Relaxed structures from a DFT study of a free-standing 0.32 nm thick (001) film of RhSi (Pnma); 4 atomic layers, both faces Si-terminated and cut 0.93 Å above the next Rh layer

They can include metastable forms, forms that only their symmetry keeps from distorting, and reference structures, such as a clean host or a free molecule. Many lattices were held, and may come from another functional.

A bulk crystal (RhSi), relaxed in r2SCAN with the lattice free:
{"group": "Pnma", "cell": {"a": 5.547, "b": 3.091, "c": 6.382}, "sites": [["Rh", "4c", 0.0021, 0.25, 0.2975], ["Si", "4c", 0.1838, 0.25, 0.9431]]}

A bulk crystal (RhSi), relaxed in PBEsol with the lattice free:
{"group": "Pnma", "cell": {"a": 5.537, "b": 3.061, "c": 6.372}, "sites": [["Rh", "4c", 0.0032, 0.25, 0.2019], ["Si", "4c", 0.185, 0.25, 0.5561]]}

A bulk crystal (RhSi), relaxed in RPBE with the lattice free:
{"group": "Pnma", "cell": {"a": 5.607, "b": 3.121, "c": 6.452}, "sites": [["Rh", "4c", 0.0022, 0.25, 0.2973], ["Si", "4c", 0.1841, 0.25, 0.9436]]}

A film (2 Rh and 2 Si atoms), relaxed in PBEsol:
4
Lattice="3.0909 0 0 0 5.5466 0 0 0 17.5" pbc="T T F"
Si 0.773 4.511 7.929
Rh 2.318 2.802 8.224
Rh 2.318 0.028 9.276
Si 0.773 1.737 9.571

A film (2 Rh and 2 Si atoms), relaxed in r2SCAN:
4
Lattice="3.0909 0 0 0 5.5466 0 0 0 17.5" pbc="T T F"
Si 0.773 4.512 7.924
Rh 2.318 2.8 8.219
Rh 2.318 0.027 9.281
Si 0.773 1.739 9.576

A film (2 Rh and 2 Si atoms, net moment 1.2 μB), relaxed in r2SCAN:
4
Lattice="3.0909 0 0 0 5.5466 0 0 0 17.5" pbc="T T F"
Si 0.773 4.521 7.907
Rh 2.318 2.791 8.206
Rh 2.318 0.018 9.294
Si 0.773 1.747 9.593
